Relaxed structures: Fm-3m MgO(100) on Pbcn Rh2S3(100)

4 cells of MgO(100) on 1 of Rh2S3(100), with [01-1] along [010]; the film is strained by +3.8% and +1.2% in the plane and −1.1% along its normal. The learned potential PET-MAD placed the film on the substrate, for up to three pairs of terminations. DFT then relaxed up to 6 Å on each side of the interface, with the rest of the substrate held and the rest of the film rigid, and the same atoms of each slab alone.

The interface (36 Mg, 36 O, 24 Rh and 36 S atoms), relaxed in r2SCAN+rVV10:
132
Lattice="5.9894 0 0 0 6.1446 0 0 0 56" pbc="T T F"
S 3.631 0.635 6.601
S 2.353 3.712 6.599
Rh 4.384 2.778 7.119
Rh 1.596 5.851 7.119
S 0.33 1.489 7.837
S 5.654 4.557 7.836
Rh 4.485 0.188 8.803
Rh 1.502 3.262 8.806
S 3.618 2.393 9.228
S 2.368 5.468 9.228
S 0.655 2.417 10.832
S 5.334 5.49 10.832
Rh 1.482 0.196 11.213
Rh 4.507 3.269 11.215
S 3.283 1.536 12.124
S 2.706 4.608 12.124
Rh 1.489 2.872 13.03
Rh 4.5 5.944 13.03
S 0.654 0.655 13.411
S 5.335 3.727 13.411
S 3.648 0.655 15.079
S 2.341 3.727 15.079
Rh 4.484 2.872 15.461
Rh 1.505 5.944 15.461
S 0.288 1.536 16.367
S 5.701 4.608 16.367
Rh 4.484 0.201 17.272
Rh 1.505 3.273 17.272
S 3.648 2.418 17.654
S 2.341 5.49 17.654
S 0.654 2.418 19.322
S 5.335 5.49 19.322
Rh 1.489 0.201 19.704
Rh 4.5 3.273 19.704
S 3.283 1.536 20.609
S 2.706 4.608 20.609
Rh 1.489 2.872 21.515
Rh 4.5 5.944 21.515
S 0.654 0.655 21.897
S 5.335 3.727 21.897
S 3.648 0.655 23.565
S 2.341 3.727 23.565
Rh 4.484 2.872 23.946
Rh 1.505 5.944 23.946
S 0.288 1.536 24.852
S 5.701 4.608 24.852
Rh 4.47 0.201 25.757
Rh 1.518 3.273 25.757
S 3.637 2.404 26.138
S 2.351 5.476 26.138
S 0.663 2.396 27.781
S 5.322 5.467 27.783
Rh 1.502 0.166 28.154
Rh 4.481 3.237 28.156
S 3.304 1.466 29.169
S 2.679 4.54 29.168
Rh 1.403 2.747 29.935
Rh 4.58 5.818 29.936
S 0.64 0.609 30.295
S 5.345 3.68 30.296
O 4.446 5.659 32.647
O 1.503 2.586 32.651
Mg 2.965 1.026 32.767
Mg 5.958 1.032 32.781
O 4.454 2.533 32.85
Mg 2.982 4.098 32.768
Mg 5.979 4.104 32.782
O 1.493 5.604 32.851
O 5.973 1.023 34.849
O 5.963 4.096 34.849
O 2.966 1.022 34.858
Mg 1.484 2.564 34.851
Mg 4.466 2.556 34.859
O 2.981 4.095 34.858
Mg 1.481 5.629 34.86
Mg 4.464 5.637 34.851
Mg 2.972 1.022 36.929
Mg 5.969 1.022 36.927
O 1.475 2.56 36.924
O 4.471 2.557 36.931
Mg 2.974 4.094 36.929
Mg 5.967 4.094 36.927
O 1.475 5.629 36.931
O 4.471 5.632 36.924
O 2.973 1.021 39
O 5.967 1.021 39
Mg 1.475 2.557 39
Mg 4.47 2.557 39
O 2.973 4.093 39
O 5.967 4.093 39
Mg 1.475 5.629 39
Mg 4.47 5.629 39
Mg 2.973 1.021 41.068
Mg 5.967 1.021 41.068
O 1.475 2.557 41.068
O 4.47 2.557 41.068
Mg 2.973 4.093 41.068
Mg 5.967 4.093 41.068
O 1.475 5.629 41.068
O 4.47 5.629 41.068
O 2.973 1.021 43.137
O 5.967 1.021 43.137
Mg 1.475 2.557 43.137
Mg 4.47 2.557 43.137
O 2.973 4.093 43.137
O 5.967 4.093 43.137
Mg 1.475 5.629 43.137
Mg 4.47 5.629 43.137
Mg 2.97 1.021 45.209
Mg 5.964 1.021 45.209
O 1.473 2.556 45.194
O 4.468 2.556 45.194
Mg 2.97 4.093 45.209
Mg 5.964 4.093 45.209
O 1.473 5.629 45.194
O 4.468 5.629 45.194
O 2.97 1.02 47.261
O 5.964 1.02 47.261
Mg 1.474 2.558 47.278
Mg 4.469 2.558 47.278
O 2.97 4.092 47.261
O 5.964 4.092 47.261
Mg 1.474 5.63 47.278
Mg 4.469 5.63 47.278
Mg 2.97 1.021 49.339
Mg 5.965 1.021 49.339
Mg 2.97 4.093 49.339
Mg 5.965 4.093 49.339
O 1.474 2.557 49.361
O 4.468 2.557 49.361
O 1.474 5.629 49.361
O 4.468 5.629 49.361

The strained slab of Fm-3m MgO(100) alone (36 Mg and 36 O atoms), relaxed in r2SCAN+rVV10:
72
Lattice="5.9894 0 0 0 6.1446 0 0 0 30.24" pbc="T T F"
O 1.47 2.539 6.813
O 4.465 2.54 6.813
O 1.47 5.612 6.813
O 4.465 5.612 6.813
Mg 2.967 1.004 6.857
Mg 5.962 1.003 6.857
Mg 2.967 4.076 6.857
Mg 5.962 4.076 6.857
O 2.967 1.003 8.913
O 5.962 1.003 8.913
Mg 1.47 2.539 8.905
Mg 4.465 2.54 8.905
O 2.967 4.075 8.913
O 5.962 4.075 8.913
Mg 1.47 5.611 8.905
Mg 4.465 5.612 8.905
Mg 2.967 1.003 10.982
Mg 5.962 1.003 10.982
O 1.47 2.539 10.98
O 4.465 2.539 10.98
Mg 2.967 4.075 10.982
Mg 5.962 4.075 10.982
O 1.47 5.612 10.98
O 4.465 5.612 10.98
O 2.967 1.003 13.052
O 5.962 1.003 13.052
Mg 1.47 2.539 13.052
Mg 4.465 2.539 13.052
O 2.967 4.075 13.052
O 5.962 4.075 13.052
Mg 1.47 5.612 13.052
Mg 4.465 5.612 13.052
Mg 2.967 1.003 15.12
Mg 5.962 1.003 15.12
O 1.47 2.539 15.12
O 4.465 2.539 15.12
Mg 2.967 4.075 15.12
Mg 5.962 4.075 15.12
O 1.47 5.612 15.12
O 4.465 5.612 15.12
O 2.967 1.003 17.189
O 5.962 1.003 17.189
Mg 1.47 2.539 17.189
Mg 4.465 2.539 17.189
O 2.967 4.075 17.189
O 5.962 4.075 17.189
Mg 1.47 5.612 17.189
Mg 4.465 5.612 17.189
O 1.468 2.538 19.245
O 4.463 2.538 19.245
O 1.468 5.611 19.245
O 4.463 5.611 19.245
Mg 2.964 1.003 19.26
Mg 5.959 1.003 19.26
Mg 2.964 4.075 19.26
Mg 5.959 4.075 19.26
O 2.965 1.002 21.312
O 5.959 1.002 21.312
Mg 1.469 2.54 21.33
Mg 4.463 2.54 21.33
O 2.965 4.075 21.312
O 5.959 4.075 21.312
Mg 1.469 5.612 21.33
Mg 4.463 5.612 21.33
Mg 2.965 1.003 23.39
Mg 5.96 1.003 23.39
O 1.468 2.539 23.413
O 4.463 2.539 23.413
Mg 2.965 4.075 23.39
Mg 5.96 4.075 23.39
O 1.468 5.611 23.413
O 4.463 5.611 23.413
